Relaxed structures from a DFT study of a Si dangling bond (backed by two C and one N) near the interface of nitrided SiO2 on 4H-SiC(11-20)

They can include metastable forms and reference structures, such as a clean host or a free molecule. Learned potentials proposed many of the starting structures, and made any amorphous part.

A reaction's end (C68H6N13O60Si107, net moment 1 μB), relaxed in r2SCAN:
254
Lattice="10.6618 0 0 0 10.0772 0 0.2082 1.0451 27.3764" pbc="T T T"
Si 2.631 0.182 0.601
C 2.712 2.141 0.579
Si 8.006 0.365 0.735
Si 0.94 2.901 0.681
Si 6.287 2.854 0.738
Si 9.959 5.39 0.671
Si 6.2 7.806 0.705
C 6.295 9.674 0.703
Si 4.584 5.285 0.78
Si 0.937 7.847 0.782
N 6.206 4.609 0.901
N 0.893 4.662 0.863
N 4.625 7.037 0.901
N 10.018 7.141 0.913
N 1.002 9.612 0.855
N 7.849 2.098 0.952
C 8.939 4.661 2.11
C 7.211 7.168 2.148
C 3.62 9.663 2.126
Si 0.083 0.24 2.187
Si 5.378 0.271 2.197
C 0.056 2.125 2.166
C 5.36 2.154 2.231
Si 3.595 2.747 2.205
Si 8.928 2.768 2.179
C 3.588 4.645 2.226
Si 1.829 5.284 2.212
Si 7.169 5.281 2.195
C 1.883 7.162 2.227
Si 3.652 7.758 2.208
Si 8.987 7.794 2.187
C 8.97 9.693 2.159
Si 2.726 0.221 3.713
Si 8.073 0.251 3.735
C 2.705 2.12 3.733
Si 0.93 2.752 3.739
Si 9.828 5.28 3.723
Si 6.304 7.8 3.73
C 0.945 9.685 3.749
C 6.291 9.693 3.725
C 8.072 2.152 3.754
Si 6.279 2.767 3.754
C 0.942 4.646 3.753
C 6.293 4.661 3.758
Si 4.503 5.276 3.763
C 4.524 7.178 3.765
C 9.836 7.181 3.754
Si 0.964 7.794 3.761
Si 0.066 0.241 5.288
Si 5.401 0.241 5.271
C 0.057 2.135 5.287
C 5.39 2.136 5.286
Si 3.609 2.752 5.277
Si 8.945 2.762 5.292
C 3.612 4.643 5.292
C 8.945 4.651 5.273
Si 1.833 5.274 5.289
Si 7.171 5.284 5.288
C 1.849 7.171 5.292
C 7.181 7.179 5.275
Si 3.627 7.798 5.291
Si 8.955 7.8 5.287
C 3.621 9.687 5.266
C 8.951 9.689 5.278
C 2.724 2.135 6.823
C 8.054 2.138 6.83
Si 0.947 2.758 6.823
Si 6.277 2.762 6.822
C 0.948 4.646 6.827
C 6.281 4.651 6.826
Si 4.503 5.278 6.826
Si 9.837 5.281 6.816
C 4.51 7.175 6.829
C 9.842 7.175 6.823
Si 0.957 7.798 6.824
Si 6.286 7.801 6.812
C 0.954 9.686 6.83
C 6.283 9.689 6.812
Si 2.729 10.318 6.815
Si 8.061 10.321 6.818
C 7.177 7.176 8.347
Si 5.394 10.322 8.348
C 5.387 2.139 8.354
C 10.72 2.134 8.363
Si 3.611 2.76 8.365
Si 8.943 2.759 8.368
C 3.613 4.649 8.363
C 8.945 4.648 8.357
Si 1.837 5.279 8.361
Si 7.171 5.283 8.359
C 1.846 7.174 8.356
Si 3.621 7.8 8.364
Si 8.953 7.799 8.356
C 3.616 9.69 8.359
C 8.95 9.688 8.359
Si 0.065 10.318 8.372
C 2.718 2.136 9.912
C 8.049 2.137 9.91
Si 0.939 2.755 9.904
Si 6.272 2.764 9.889
C 0.945 4.644 9.897
C 6.28 4.653 9.897
Si 4.505 5.282 9.896
Si 9.83 5.276 9.898
C 4.517 7.179 9.903
C 9.846 7.171 9.889
Si 0.962 7.796 9.891
Si 6.293 7.802 9.883
C 0.954 9.685 9.923
C 6.285 9.69 9.879
Si 2.729 10.317 9.907
Si 8.062 10.32 9.898
C 5.388 2.149 11.421
C 10.71 2.13 11.441
C 8.93 4.642 11.443
C 3.625 4.658 11.434
Si 1.839 5.269 11.428
Si 7.157 5.287 11.435
C 1.856 7.176 11.415
C 7.184 7.184 11.414
Si 3.637 7.8 11.446
Si 8.972 7.801 11.424
C 8.947 9.692 11.44
Si 5.405 10.325 11.409
Si 8.926 2.747 11.461
Si 3.599 2.766 11.454
C 3.617 9.697 11.454
Si 10.724 10.31 11.474
C 6.298 9.694 12.948
C 2.671 2.146 13.036
C 8.024 2.127 13.039
Si 0.896 2.723 13.009
Si 6.256 2.772 12.978
C 0.937 4.627 12.975
C 6.271 4.662 13.014
Si 4.487 5.291 12.994
Si 9.849 5.284 12.954
C 4.559 7.174 13.011
C 9.894 7.172 12.956
Si 1.002 7.79 12.971
Si 6.325 7.799 12.972
Si 2.711 10.338 13.002
Si 8.075 10.299 13.007
C 0.957 9.678 13.076
N 2.02 7.107 14.239
N 10.58 2.006 14.324
N 5.229 2.144 14.255
N 3.497 4.627 14.31
N 7.328 7.14 14.273
N 9.014 9.58 14.346
Si 1.886 5.372 14.409
Si 8.941 7.818 14.435
Si 5.351 10.458 14.366
Si 8.995 2.766 14.535
Si 3.647 2.875 14.464
C 9.001 4.669 14.539
Si 7.245 5.38 14.462
Si 3.596 7.822 14.474
C 3.655 9.688 14.48
Si 10.603 10.331 14.558
H 3.146 10.043 15.386
O 6.355 10.117 15.575
O 0.921 5.155 15.727
O 9.646 7.11 15.747
H 8.416 2.274 15.804
O 6.468 4.93 15.808
Si 9.98 5.498 15.908
O 4.197 7.317 15.898
O 3.143 2.52 15.991
O 0.445 9.897 16.076
O 4.156 4.68 17.122
Si 5.739 5.045 17.227
Si 6.403 10.016 17.155
Si 3.332 3.321 17.406
O 9.527 5.038 17.394
Si 4.643 7.592 17.423
O 5.151 9.113 17.621
O 7.791 9.348 17.572
Si 0.532 9.981 17.706
O 6.411 1.41 17.771
O 5.839 6.559 17.772
O 0.376 1.455 18.109
O 1.897 3.583 18.073
O 6.403 3.994 18.252
O 1.963 9.459 18.253
O 3.417 7.34 18.445
O 4.213 2.499 18.501
O 10.089 9.15 18.571
Si 5.821 2.559 18.71
Si 0.94 2.665 19
Si 9.863 5.023 18.972
Si 8.531 9.284 18.999
O 0.412 6.066 19.277
Si 2.744 8.518 19.321
O 10.327 3.548 19.447
O 7.88 8.021 19.767
O 8.607 5.487 19.895
O 8.262 10.585 19.94
O 3.949 9.31 20.046
O 6.288 2.315 20.222
O 1.814 2.142 20.252
O 1.771 7.926 20.475
Si 0.643 6.805 20.703
Si 8.415 6.865 20.747
Si 7.198 1.196 20.957
O 9.883 7.406 21.214
Si 4.559 9.765 21.465
O 6.145 10.132 21.457
Si 2.352 1.819 21.725
O 3.745 1.026 21.83
O 1.026 5.716 21.848
O 7.436 6.633 22.001
O 8.047 1.967 22.108
O 1.172 0.955 22.441
O 4.279 8.567 22.516
O 2.661 3.159 22.59
O 9.667 4.129 22.626
O 6.992 4.228 22.929
Si 8.313 3.285 23.019
Si 10.836 5.171 23.114
Si 6.826 5.808 23.271
O 5.285 6.296 23.546
Si 4.907 7.871 23.829
O 10.197 6.38 23.95
O 6.357 8.523 24.039
Si 1.008 10.835 24.037
Si 2.328 3.386 24.156
O 1.212 4.546 24.179
O 10.115 10.737 24.406
O 8.574 2.788 24.548
O 1.878 9.58 24.521
O 7.702 6.019 24.627
O 1.65 2.054 24.766
O 8.867 8.308 24.967
O 7.504 10.534 24.953
Si 8.848 1.315 25.15
O 3.58 3.753 25.087
Si 9.103 6.715 25.074
O 3.979 8.221 25.121
Si 7.4 8.944 25.166
Si 2.831 9.179 25.767
H 0.265 4.128 25.874
H 7.701 4.427 26.519
O 9.544 6.24 26.549
H 10.46 2.717 26.634
Si 4.017 3.989 26.627
O 6.918 8.409 26.606
O 3.376 10.502 26.604
O 9.113 1.261 26.744
O 5.555 3.436 26.833
N 10.789 3.66 26.754
O 4.113 5.618 26.844
O 1.881 8.372 26.799
H 5.972 11.071 27.186

A reaction's end (C68H6N13O60Si107, net moment 1 μB), relaxed in r2SCAN:
254
Lattice="10.6618 0 0 0 10.0772 0 0.2082 1.0451 27.3764" pbc="T T T"
C 2.741 2.099 0.512
Si 2.642 0.165 0.59
Si 7.995 0.404 0.734
Si 9.916 5.43 0.688
Si 6.185 7.829 0.713
C 6.287 9.703 0.7
Si 6.259 2.865 0.788
N 0.841 4.72 0.819
Si 4.587 5.296 0.778
Si 0.918 7.849 0.771
N 0.99 9.623 0.832
N 7.866 2.169 0.889
Si 1.077 2.976 0.89
N 6.213 4.618 0.889
N 4.613 7.053 0.888
N 9.975 7.172 0.887
C 8.922 4.683 2.127
C 3.61 9.663 2.125
Si 0.068 0.244 2.179
Si 5.359 0.285 2.202
C 10.668 2.12 2.165
C 5.327 2.166 2.24
Si 3.517 2.784 2.193
Si 8.9 2.788 2.201
C 3.597 4.676 2.217
Si 1.815 5.249 2.205
Si 7.151 5.296 2.203
C 1.861 7.16 2.211
C 7.189 7.184 2.153
Si 3.631 7.758 2.204
Si 8.959 7.817 2.186
C 8.949 9.711 2.154
Si 2.716 0.227 3.713
Si 8.058 0.262 3.736
C 2.7 2.114 3.74
Si 0.939 2.78 3.704
Si 9.817 5.298 3.734
C 9.82 7.199 3.745
Si 0.952 7.8 3.749
Si 6.285 7.812 3.734
C 0.933 9.693 3.738
C 6.276 9.705 3.726
C 8.047 2.164 3.755
Si 6.252 2.779 3.761
C 0.921 4.667 3.758
C 6.279 4.672 3.762
Si 4.493 5.291 3.759
C 4.507 7.189 3.764
Si 0.056 0.258 5.28
Si 5.385 0.25 5.273
C 0.051 2.149 5.273
C 5.375 2.145 5.291
Si 3.595 2.758 5.275
Si 8.939 2.773 5.289
C 3.598 4.651 5.287
C 8.932 4.662 5.275
Si 1.818 5.286 5.285
Si 7.159 5.292 5.291
C 1.836 7.182 5.286
C 7.168 7.189 5.274
Si 3.613 7.806 5.29
Si 8.943 7.813 5.284
C 3.608 9.691 5.267
C 8.939 9.702 5.275
C 2.712 2.143 6.822
C 8.045 2.147 6.828
Si 0.935 2.766 6.814
Si 6.267 2.771 6.822
C 0.938 4.655 6.826
C 6.269 4.66 6.827
Si 4.491 5.285 6.823
Si 9.827 5.29 6.815
C 4.499 7.181 6.828
C 9.83 7.185 6.819
Si 0.945 7.808 6.818
Si 6.274 7.809 6.812
C 0.941 9.696 6.824
C 6.272 9.697 6.812
Si 2.717 10.327 6.812
Si 8.05 10.331 6.817
C 7.167 7.184 8.346
Si 5.383 10.329 8.347
C 5.377 2.146 8.355
C 10.71 2.142 8.36
Si 3.599 2.768 8.363
Si 8.934 2.767 8.366
C 3.602 4.656 8.362
C 8.935 4.656 8.357
Si 1.826 5.285 8.358
Si 7.16 5.29 8.358
C 1.835 7.181 8.352
Si 3.61 7.807 8.362
Si 8.943 7.806 8.353
C 3.606 9.697 8.358
C 8.94 9.695 8.357
Si 10.716 10.326 8.367
C 2.709 2.142 9.913
C 8.04 2.143 9.909
Si 0.929 2.761 9.901
Si 6.263 2.771 9.889
C 0.935 4.65 9.897
C 6.27 4.659 9.897
Si 4.495 5.288 9.894
Si 9.821 5.282 9.896
C 4.507 7.185 9.902
C 9.836 7.178 9.887
Si 0.952 7.802 9.888
Si 6.283 7.808 9.882
C 0.944 9.692 9.92
C 6.275 9.696 9.879
Si 2.72 10.324 9.905
Si 8.053 10.326 9.896
C 10.702 2.135 11.441
C 5.379 2.154 11.422
C 8.921 4.647 11.444
C 3.616 4.663 11.434
Si 1.83 5.274 11.426
Si 7.148 5.292 11.434
C 1.847 7.181 11.413
C 7.175 7.189 11.414
Si 3.628 7.806 11.444
Si 8.963 7.806 11.421
C 8.938 9.698 11.44
Si 5.396 10.33 11.409
Si 3.59 2.771 11.453
Si 8.918 2.753 11.459
C 3.609 9.702 11.454
Si 10.715 10.315 11.471
C 6.29 9.698 12.95
C 2.664 2.149 13.037
C 8.017 2.131 13.04
Si 0.888 2.727 13.008
Si 6.248 2.776 12.977
C 0.929 4.631 12.975
C 6.263 4.666 13.015
Si 4.478 5.295 12.994
Si 9.842 5.288 12.953
C 4.551 7.178 13.011
C 9.886 7.176 12.956
Si 0.993 7.794 12.969
Si 6.317 7.803 12.971
Si 2.704 10.342 13.001
Si 8.068 10.304 13.006
C 0.949 9.682 13.074
N 2.011 7.111 14.238
N 10.573 2.009 14.325
N 5.223 2.148 14.257
N 3.49 4.63 14.313
N 7.32 7.143 14.275
N 9.007 9.584 14.347
Si 1.879 5.375 14.407
Si 8.934 7.821 14.434
Si 5.344 10.461 14.367
Si 8.989 2.769 14.534
Si 3.64 2.877 14.463
C 8.995 4.672 14.542
Si 7.239 5.384 14.461
Si 3.588 7.825 14.473
C 3.648 9.691 14.48
Si 10.596 10.332 14.555
H 3.138 10.046 15.386
O 6.345 10.12 15.581
O 0.916 5.159 15.729
O 9.638 7.113 15.748
H 8.409 2.277 15.804
O 6.465 4.931 15.811
Si 9.975 5.502 15.909
O 4.186 7.316 15.899
O 3.143 2.519 15.993
O 0.442 9.89 16.073
O 4.155 4.678 17.128
Si 5.738 5.044 17.229
Si 6.392 10.01 17.159
Si 3.334 3.317 17.407
O 9.533 5.05 17.404
Si 4.635 7.588 17.422
O 5.136 9.111 17.624
O 7.773 9.326 17.58
Si 0.528 9.97 17.701
O 6.413 1.401 17.785
O 5.834 6.559 17.774
O 0.371 1.443 18.106
O 1.897 3.576 18.074
O 6.404 3.992 18.254
O 1.955 9.448 18.263
O 3.412 7.331 18.449
O 4.216 2.497 18.506
O 10.083 9.138 18.566
Si 5.824 2.557 18.715
Si 0.938 2.654 18.992
Si 9.869 5.015 18.98
Si 8.527 9.271 18.999
O 0.425 6.045 19.307
Si 2.74 8.508 19.326
O 10.325 3.534 19.446
O 7.892 8.011 19.786
O 8.615 5.476 19.909
O 8.262 10.574 19.938
O 3.947 9.299 20.052
O 1.814 2.126 20.244
O 6.296 2.315 20.228
O 1.776 7.916 20.49
Si 0.654 6.791 20.727
Si 8.426 6.853 20.762
Si 7.201 1.187 20.956
O 9.893 7.387 21.24
Si 4.561 9.751 21.469
O 6.145 10.127 21.459
Si 2.356 1.812 21.713
O 3.74 1.008 21.84
O 1.044 5.713 21.886
O 7.452 6.618 22.022
O 8.059 1.942 22.114
O 1.169 0.975 22.448
O 4.294 8.553 22.521
O 2.676 3.16 22.568
O 9.692 4.099 22.629
O 7.006 4.203 22.916
Si 8.329 3.264 23.016
Si 0.186 5.145 23.135
Si 6.827 5.779 23.274
O 5.287 6.273 23.536
Si 4.913 7.847 23.833
O 10.191 6.321 24
Si 1.039 10.83 24.042
Si 2.383 3.379 24.137
O 6.363 8.498 24.058
O 1.232 4.515 24.205
O 10.157 10.734 24.45
O 1.917 9.574 24.495
O 8.596 2.781 24.553
O 7.682 5.964 24.648
O 1.693 2.054 24.775
O 7.545 10.506 24.946
O 8.869 8.252 25.002
O 3.636 3.757 25.055
Si 9.077 6.656 25.105
O 3.973 8.175 25.12
Si 8.869 1.308 25.163
Si 7.411 8.921 25.181
Si 2.833 9.145 25.764
H 0.496 4.146 25.909
H 0.402 2.612 26.498
Si 4.063 3.986 26.61
O 9.494 6.129 26.579
O 6.919 8.418 26.623
O 3.384 10.457 26.601
N 0.251 3.591 26.732
O 9.124 1.307 26.754
O 5.62 3.483 26.812
O 4.114 5.616 26.841
O 1.839 8.367 26.773
H 9.908 3.703 26.893
H 5.957 11.098 27.187

A reaction's end (C68H6N13O60Si107, net moment 1 μB), relaxed in r2SCAN:
254
Lattice="10.6618 0 0 0 10.0772 0 0.2082 1.0451 27.3764" pbc="T T T"
C 2.708 2.161 0.546
Si 2.626 0.195 0.591
Si 7.987 0.398 0.735
Si 0.922 2.896 0.651
Si 9.951 5.391 0.693
Si 6.2 7.834 0.705
C 6.279 9.704 0.714
Si 6.262 2.868 0.785
Si 4.586 5.306 0.779
Si 0.932 7.858 0.762
N 7.854 2.16 0.906
N 6.211 4.621 0.898
N 0.881 4.664 0.871
N 4.628 7.057 0.902
N 10.015 7.133 0.935
N 1.01 9.62 0.867
C 8.928 4.676 2.13
C 3.609 9.681 2.128
Si 0.071 0.256 2.176
Si 5.361 0.281 2.208
C 0.036 2.143 2.152
C 5.341 2.165 2.246
Si 3.575 2.768 2.196
Si 8.907 2.788 2.191
C 3.581 4.663 2.222
Si 1.819 5.3 2.213
Si 7.161 5.299 2.2
C 1.871 7.178 2.228
C 7.202 7.187 2.152
Si 3.641 7.774 2.205
Si 8.975 7.812 2.194
C 8.956 9.714 2.157
Si 2.711 0.237 3.711
Si 8.062 0.262 3.739
C 2.69 2.137 3.725
Si 0.914 2.771 3.731
Si 9.819 5.298 3.732
Si 6.293 7.815 3.733
C 0.931 9.704 3.747
C 6.279 9.707 3.732
C 8.054 2.164 3.757
Si 6.263 2.784 3.766
C 0.933 4.663 3.756
C 6.281 4.678 3.762
Si 4.491 5.293 3.764
C 4.513 7.194 3.765
C 9.826 7.2 3.76
Si 0.955 7.812 3.759
Si 0.055 0.256 5.288
Si 5.388 0.255 5.276
C 0.045 2.15 5.283
C 5.375 2.151 5.292
Si 3.595 2.768 5.276
Si 8.933 2.777 5.294
C 3.6 4.658 5.293
C 8.934 4.667 5.278
Si 1.822 5.291 5.291
Si 7.16 5.3 5.293
C 1.837 7.188 5.294
C 7.17 7.194 5.278
Si 3.615 7.814 5.291
Si 8.945 7.816 5.292
C 3.608 9.703 5.266
C 8.939 9.705 5.282
C 2.712 2.15 6.822
C 8.043 2.153 6.832
Si 0.935 2.773 6.822
Si 6.265 2.777 6.827
C 0.938 4.662 6.829
C 6.27 4.666 6.83
Si 4.492 5.293 6.828
Si 9.826 5.296 6.821
C 4.5 7.19 6.83
C 9.832 7.19 6.827
Si 0.947 7.813 6.826
Si 6.276 7.815 6.815
C 0.942 9.702 6.831
C 6.272 9.703 6.815
Si 2.717 10.333 6.816
Si 8.05 10.336 6.822
C 7.167 7.19 8.349
C 10.71 2.148 8.363
C 5.376 2.153 8.358
Si 3.6 2.775 8.366
Si 8.933 2.773 8.371
C 3.603 4.663 8.365
C 8.935 4.662 8.361
Si 1.827 5.293 8.363
Si 7.161 5.297 8.363
C 1.836 7.188 8.358
Si 3.611 7.814 8.366
Si 8.943 7.813 8.359
C 3.606 9.704 8.361
C 8.94 9.702 8.362
Si 5.384 10.336 8.352
Si 10.717 10.332 8.374
C 2.709 2.15 9.914
C 8.04 2.15 9.913
Si 0.929 2.768 9.906
Si 6.263 2.778 9.893
C 0.935 4.657 9.9
C 6.27 4.667 9.9
Si 4.495 5.296 9.898
Si 9.821 5.289 9.902
C 4.507 7.193 9.904
C 9.837 7.185 9.892
Si 0.953 7.809 9.894
Si 6.284 7.816 9.886
C 0.944 9.699 9.925
C 6.276 9.703 9.882
Si 2.72 10.331 9.91
Si 8.053 10.333 9.901
C 10.702 2.143 11.444
C 5.38 2.162 11.425
C 3.616 4.671 11.437
C 8.922 4.654 11.448
Si 1.831 5.281 11.431
Si 7.149 5.3 11.438
C 1.847 7.189 11.417
C 7.176 7.197 11.417
Si 3.628 7.813 11.448
Si 8.963 7.813 11.427
C 8.938 9.705 11.444
Si 5.397 10.337 11.414
Si 3.59 2.779 11.457
Si 8.918 2.76 11.464
C 3.609 9.71 11.456
Si 10.716 10.323 11.476
C 8.017 2.139 13.043
C 2.664 2.158 13.04
Si 0.889 2.735 13.012
Si 6.249 2.785 12.981
C 0.929 4.639 12.978
C 6.263 4.675 13.018
Si 4.479 5.303 12.998
Si 9.842 5.296 12.959
C 4.552 7.186 13.012
C 9.887 7.184 12.96
Si 0.994 7.802 12.974
Si 6.317 7.811 12.975
C 6.291 9.706 12.952
Si 2.704 10.35 13.006
Si 8.068 10.312 13.012
C 0.95 9.69 13.078
N 2.013 7.119 14.241
N 10.573 2.017 14.327
N 5.223 2.156 14.259
N 3.49 4.639 14.314
N 7.321 7.151 14.277
Si 1.88 5.384 14.412
Si 8.934 7.83 14.439
N 9.009 9.592 14.35
Si 5.346 10.469 14.371
Si 8.989 2.778 14.539
Si 3.641 2.886 14.469
C 8.996 4.681 14.545
Si 7.239 5.392 14.466
Si 3.59 7.833 14.476
C 3.65 9.699 14.484
Si 10.598 10.341 14.562
H 3.139 10.053 15.39
O 6.352 10.129 15.579
O 0.915 5.167 15.731
H 8.409 2.285 15.808
O 6.465 4.938 15.812
O 9.64 7.122 15.751
Si 9.975 5.51 15.915
O 4.196 7.322 15.895
O 3.143 2.528 15.997
O 0.447 9.902 16.075
O 4.156 4.686 17.128
Si 5.739 5.052 17.233
Si 6.399 10.021 17.16
Si 3.334 3.326 17.413
O 9.528 5.055 17.405
Si 4.639 7.597 17.421
O 5.143 9.119 17.617
O 7.784 9.347 17.58
Si 0.535 9.986 17.707
O 6.41 1.414 17.778
O 5.837 6.567 17.774
O 0.373 1.46 18.105
O 1.898 3.588 18.077
O 6.406 4.001 18.256
O 1.965 9.466 18.262
O 3.409 7.342 18.437
O 4.217 2.507 18.511
O 10.091 9.15 18.565
Si 5.826 2.566 18.718
Si 0.939 2.667 19
Si 9.867 5.03 18.983
Si 8.536 9.289 19.002
O 0.42 6.066 19.295
Si 2.747 8.518 19.323
O 10.327 3.551 19.448
O 7.892 8.029 19.782
O 8.614 5.496 19.909
O 8.28 10.596 19.937
O 3.964 9.295 20.044
O 1.814 2.135 20.247
O 6.302 2.321 20.227
O 1.781 7.927 20.483
Si 0.653 6.807 20.72
Si 8.428 6.874 20.763
Si 7.215 1.2 20.959
O 9.896 7.412 21.231
O 6.169 10.125 21.445
Si 4.582 9.763 21.456
Si 2.384 1.823 21.711
O 3.781 1.036 21.802
O 1.035 5.721 21.868
O 7.457 6.644 22.025
O 8.057 1.965 22.118
O 1.226 0.952 22.449
O 2.714 3.177 22.549
O 4.301 8.579 22.52
O 9.684 4.115 22.624
O 6.999 4.232 22.909
Si 8.319 3.289 23.023
Si 0.192 5.148 23.127
Si 6.835 5.805 23.279
O 5.296 6.303 23.546
Si 4.932 7.881 23.83
O 10.208 6.327 23.999
O 6.385 8.523 24.043
Si 2.406 3.389 24.121
Si 1.067 10.85 24.051
O 1.248 4.508 24.166
O 10.169 10.825 24.405
O 8.56 2.826 24.567
O 1.873 9.555 24.551
O 1.803 2.033 24.744
O 7.696 5.983 24.651
O 7.574 10.534 24.902
O 8.885 8.27 24.974
O 3.646 3.799 25.055
Si 9.096 6.674 25.101
O 4.011 8.233 25.123
Si 8.887 1.357 25.16
Si 7.436 8.957 25.158
H 0.372 4.026 25.818
Si 2.856 9.171 25.781
H 10.574 9.48 26.441
Si 4.045 4.019 26.608
O 9.509 6.193 26.587
O 6.94 8.457 26.609
O 3.386 10.505 26.609
N 10.842 3.547 26.685
O 9.076 1.274 26.756
O 5.595 3.491 26.83
H 9.844 3.505 26.835
O 4.116 5.646 26.841
O 1.966 8.335 26.842
H 5.955 11.098 27.196
